Relaxed structures: Pm-3m Ca3PN(110) on R-3c AlF3(10-14)

1 cell of Ca3PN(110) on 1 of AlF3(10-14), with [001] along [1-210]; the film is strained by +4.2% and +2.1% in the plane and −1.5% along its normal. The learned potential PET-MAD placed the film on the substrate, for up to three pairs of terminations. DFT then relaxed up to 6 Å on each side of the interface, with the rest of the substrate held and the rest of the film rigid, and the same atoms of each slab alone.

The interface (16 Al, 21 Ca, 48 F, 7 N and 7 P atoms), relaxed in r2SCAN+rVV10:
99
Lattice="4.7951 0 0 0 6.9255 0 0 0 56" pbc="T T F"
F 1.64 1.26 6.93
F 3.118 4.708 6.909
Al 2.352 1.037 8.399
Al 2.439 4.495 8.394
F 2.897 2.757 8.499
F 1.907 6.22 8.497
F 3.873 0.62 9.258
F 0.923 4.078 9.258
F 1.403 1.332 9.867
F 3.395 4.795 9.858
Al 4.773 0.869 10.825
F 4.292 2.608 10.846
Al 0.021 4.331 10.823
F 0.5 6.071 10.845
F 3.322 0.449 11.79
F 1.47 3.911 11.791
F 0.932 1.129 12.342
F 3.861 4.591 12.339
Al 2.398 0.713 13.319
F 2.882 2.445 13.319
Al 2.398 4.176 13.319
F 1.913 5.907 13.319
F 3.839 0.306 14.314
F 0.957 3.769 14.314
F 1.441 0.977 14.818
F 3.354 4.44 14.818
Al 0 0.571 15.813
F 4.311 2.302 15.813
Al 0 4.033 15.813
F 0.484 5.765 15.813
F 3.354 0.164 16.808
F 1.441 3.627 16.808
F 0.957 0.835 17.312
F 3.839 4.298 17.312
Al 2.398 0.428 18.308
F 2.882 2.159 18.308
Al 2.398 3.891 18.308
F 1.913 5.622 18.308
F 3.839 0.021 19.303
F 0.957 3.484 19.303
F 1.441 0.692 19.807
F 3.354 4.155 19.807
Al 0 0.285 20.802
F 4.311 2.017 20.802
Al 0 3.748 20.802
F 0.484 5.479 20.802
F 3.31 6.79 21.718
F 1.449 3.333 21.797
F 0.923 0.544 22.328
F 3.825 3.991 22.322
Al 2.41 0.115 23.226
F 2.906 1.831 23.298
F 1.911 5.318 23.298
Al 2.385 3.566 23.354
F 3.908 6.541 24.102
F 0.911 3.159 24.259
F 1.577 0.36 24.831
F 3.358 3.852 24.905
Al 0.033 6.838 25.545
F 4.313 1.582 25.645
F 0.634 5.153 25.662
Al 0.008 3.259 25.989
F 1.607 2.808 26.561
F 3.7 6.453 26.754
Ca 2.104 4.965 27.364
P 4.26 3.558 28.429
N 1.696 6.651 28.793
Ca 4.193 6.632 29.067
Ca 1.804 1.998 29.23
Ca 1.736 5.111 30.523
N 1.79 2.854 31.525
Ca 4.185 2.782 31.723
P 4.156 6.074 32.006
Ca 1.79 0.934 33.356
Ca 1.79 4.397 33.356
P 4.188 2.666 34.992
N 1.79 6.128 34.992
Ca 4.188 6.128 34.992
Ca 1.79 0.934 36.627
Ca 1.79 4.397 36.627
N 1.79 2.666 38.263
Ca 4.188 2.666 38.263
P 4.188 6.128 38.263
Ca 1.79 0.934 39.898
Ca 1.79 4.397 39.898
P 4.188 2.666 41.534
N 1.79 6.128 41.534
Ca 4.188 6.128 41.534
Ca 1.79 0.934 43.169
Ca 1.79 4.397 43.169
P 4.185 6.178 44.662
Ca 4.188 2.647 44.779
N 1.788 2.719 44.821
Ca 1.789 4.798 46.086
Ca 1.786 1.44 46.862
Ca 4.185 6.29 47.808
P 4.182 3.103 47.853
N 1.785 6.138 47.975
Ca 1.783 4.263 49.172

The strained slab of Pm-3m Ca3PN(110) alone (21 Ca, 7 N and 7 P atoms), relaxed in r2SCAN+rVV10:
35
Lattice="4.7951 0 0 0 6.9255 0 0 0 35.84" pbc="T T F"
Ca 1.827 4.096 7.006
N 1.827 6.007 8.157
P 4.225 2.977 8.296
Ca 4.225 6.188 8.319
Ca 1.828 1.314 9.351
Ca 1.828 4.71 10.074
N 1.829 2.644 11.342
Ca 4.226 2.548 11.397
P 4.226 6.141 11.456
Ca 1.831 0.846 13.014
Ca 1.831 4.309 13.014
P 4.228 2.577 14.65
N 1.831 6.04 14.65
Ca 4.228 6.04 14.65
Ca 1.831 0.846 16.285
Ca 1.831 4.309 16.285
N 1.831 2.577 17.921
Ca 4.228 2.577 17.921
P 4.228 6.04 17.921
Ca 1.831 0.846 19.556
Ca 1.831 4.309 19.556
P 4.228 2.577 21.192
N 1.831 6.04 21.192
Ca 4.228 6.04 21.192
Ca 1.831 0.846 22.827
Ca 1.831 4.309 22.827
P 4.225 6.09 24.32
Ca 4.228 2.559 24.437
N 1.829 2.631 24.479
Ca 1.83 4.709 25.745
Ca 1.826 1.352 26.52
P 4.222 3.015 27.511
Ca 4.225 6.202 27.466
N 1.825 6.05 27.633
Ca 1.824 4.174 28.83

The interface (16 Al, 21 Ca, 48 F, 7 N and 7 P atoms), relaxed in r2SCAN+rVV10:
99
Lattice="4.7951 0 0 0 6.9255 0 0 0 57.6" pbc="T T F"
F 2.07 1.108 6.95
F 3.202 4.782 7.187
Al 2.38 1 8.561
Al 2.411 4.502 8.617
F 2.834 2.754 8.681
F 1.82 6.205 8.701
F 3.875 0.606 9.456
F 0.88 4.073 9.455
F 1.381 1.327 10.008
F 3.361 4.785 10.087
Al 4.777 0.862 11.02
F 4.283 2.594 11.039
Al 0.012 4.321 11.031
F 0.49 6.06 11.052
F 3.314 0.455 11.988
F 1.481 3.909 11.989
F 0.957 1.135 12.518
F 3.853 4.587 12.544
Al 2.398 0.713 13.524
F 2.882 2.445 13.524
Al 2.398 4.176 13.524
F 1.913 5.907 13.524
F 3.839 0.306 14.519
F 0.957 3.769 14.519
F 1.441 0.977 15.023
F 3.354 4.44 15.023
Al 0 0.571 16.018
F 4.311 2.302 16.018
Al 0 4.033 16.018
F 0.484 5.765 16.018
F 3.354 0.164 17.013
F 1.441 3.627 17.013
F 0.957 0.835 17.517
F 3.839 4.298 17.517
Al 2.398 0.428 18.512
F 2.882 2.159 18.512
Al 2.398 3.891 18.512
F 1.913 5.622 18.512
F 3.839 0.021 19.508
F 0.957 3.484 19.508
F 1.441 0.692 20.012
F 3.354 4.155 20.012
Al 0 0.285 21.007
F 4.311 2.017 21.007
Al 0 3.748 21.007
F 0.484 5.479 21.007
F 1.451 3.346 21.987
F 3.329 6.791 21.953
F 0.92 0.541 22.538
F 3.808 4.005 22.513
Al 2.411 0.127 23.438
F 2.874 1.845 23.481
F 1.894 5.346 23.501
Al 2.367 3.59 23.555
F 0.834 3.244 24.391
F 3.866 6.555 24.416
F 1.58 0.367 25.044
F 3.326 3.841 25.082
F 4.135 1.604 25.828
Al 0.078 6.896 25.795
F 0.411 5.169 26.021
Al 0.005 3.36 26.15
F 1.561 2.673 26.532
F 0.31 0.191 27.471
Ca 2.185 1.558 28.293
P 4.488 3.325 28.83
Ca 4.612 6.341 29.521
N 2.267 6.643 29.664
Ca 2.179 4.358 30.345
Ca 2.229 0.84 31.558
N 2.19 3.175 32.514
Ca 4.585 3.401 32.707
P 4.616 6.677 32.922
Ca 2.181 1.621 34.331
Ca 2.181 5.083 34.331
P 4.578 3.352 35.966
N 2.181 6.815 35.966
Ca 4.578 6.815 35.966
Ca 2.181 1.621 37.602
Ca 2.181 5.083 37.602
N 2.181 3.352 39.237
Ca 4.578 3.352 39.237
P 4.578 6.815 39.237
Ca 2.181 1.621 40.873
Ca 2.181 5.083 40.873
P 4.578 3.352 42.508
N 2.181 6.815 42.508
Ca 4.578 6.815 42.508
Ca 2.181 1.621 44.144
Ca 2.181 5.083 44.144
P 4.575 6.765 45.636
N 2.179 3.299 45.796
Ca 4.578 3.371 45.754
Ca 2.18 1.22 47.061
Ca 2.176 4.577 47.836
P 4.572 2.914 48.828
Ca 4.575 6.653 48.783
N 2.175 6.805 48.95
Ca 2.174 1.755 50.147

The interface (16 Al, 21 Ca, 48 F, 7 N and 7 P atoms), relaxed in r2SCAN+rVV10:
99
Lattice="4.7951 0 0 0 6.9255 0 0 0 57.6" pbc="T T F"
F 1.798 1.222 6.72
F 2.829 4.644 6.657
Al 2.382 1.036 8.244
Al 2.395 4.487 8.229
F 2.905 2.762 8.361
F 1.914 6.228 8.365
F 3.902 0.614 9.094
F 0.896 4.067 9.095
F 1.41 1.339 9.701
F 3.389 4.794 9.675
Al 4.785 0.865 10.663
F 4.296 2.599 10.693
Al 0.007 4.33 10.658
F 0.505 6.067 10.681
F 3.327 0.437 11.625
F 1.463 3.915 11.633
F 0.936 1.125 12.176
F 3.845 4.593 12.167
Al 2.398 0.713 13.154
F 2.882 2.445 13.154
Al 2.398 4.176 13.154
F 1.913 5.907 13.154
F 3.839 0.306 14.149
F 0.957 3.769 14.149
F 1.441 0.977 14.653
F 3.354 4.44 14.653
Al 0 0.571 15.649
F 4.311 2.302 15.649
Al 0 4.033 15.649
F 0.484 5.765 15.649
F 3.354 0.164 16.644
F 1.441 3.627 16.644
F 0.957 0.835 17.148
F 3.839 4.298 17.148
Al 2.398 0.428 18.143
F 2.882 2.159 18.143
Al 2.398 3.891 18.143
F 1.913 5.622 18.143
F 3.839 0.021 19.138
F 0.957 3.484 19.138
F 1.441 0.692 19.642
F 3.354 4.155 19.642
Al 0 0.285 20.637
F 4.311 2.017 20.637
Al 0 3.748 20.637
F 0.484 5.479 20.637
F 1.449 3.325 21.631
F 3.347 6.792 21.619
F 0.949 0.544 22.155
F 3.86 4.005 22.16
Al 2.402 0.126 23.129
F 2.92 1.855 23.119
Al 2.407 3.582 23.133
F 1.919 5.313 23.11
F 3.842 6.618 24.111
F 1.001 3.097 24.15
F 1.516 0.395 24.684
F 3.319 3.837 24.689
F 0.632 5.146 25.409
F 4.434 1.681 25.644
Al 4.79 3.453 25.587
Al 0.027 6.852 25.566
F 3.986 6.435 26.956
F 4.786 3.591 27.238
Ca 4.736 5.226 29.006
N 0.016 0.202 30.288
Ca 2.404 0.301 30.444
P 2.39 4.091 30.422
Ca 0.012 2.412 31.35
Ca 0.027 5.741 32.136
N 0.021 3.661 33.43
Ca 2.418 3.591 33.465
P 2.423 0.176 33.609
Ca 0.022 1.87 35.09
Ca 0.022 5.333 35.09
N 0.022 0.139 36.726
Ca 2.42 0.139 36.726
P 2.42 3.602 36.726
Ca 0.022 1.87 38.361
Ca 0.022 5.333 38.361
P 2.42 0.139 39.997
N 0.022 3.602 39.997
Ca 2.42 3.602 39.997
Ca 0.022 1.87 41.632
Ca 0.022 5.333 41.632
N 0.022 0.139 43.268
Ca 2.42 0.139 43.268
P 2.42 3.602 43.268
Ca 0.022 1.87 44.903
Ca 0.022 5.333 44.903
P 2.416 0.189 46.396
Ca 2.42 3.583 46.513
N 0.02 3.655 46.555
Ca 0.021 5.734 47.82
Ca 0.017 2.377 48.596
Ca 2.417 0.301 49.542
P 2.414 4.039 49.587
N 0.017 0.149 49.709
Ca 0.015 5.199 50.906
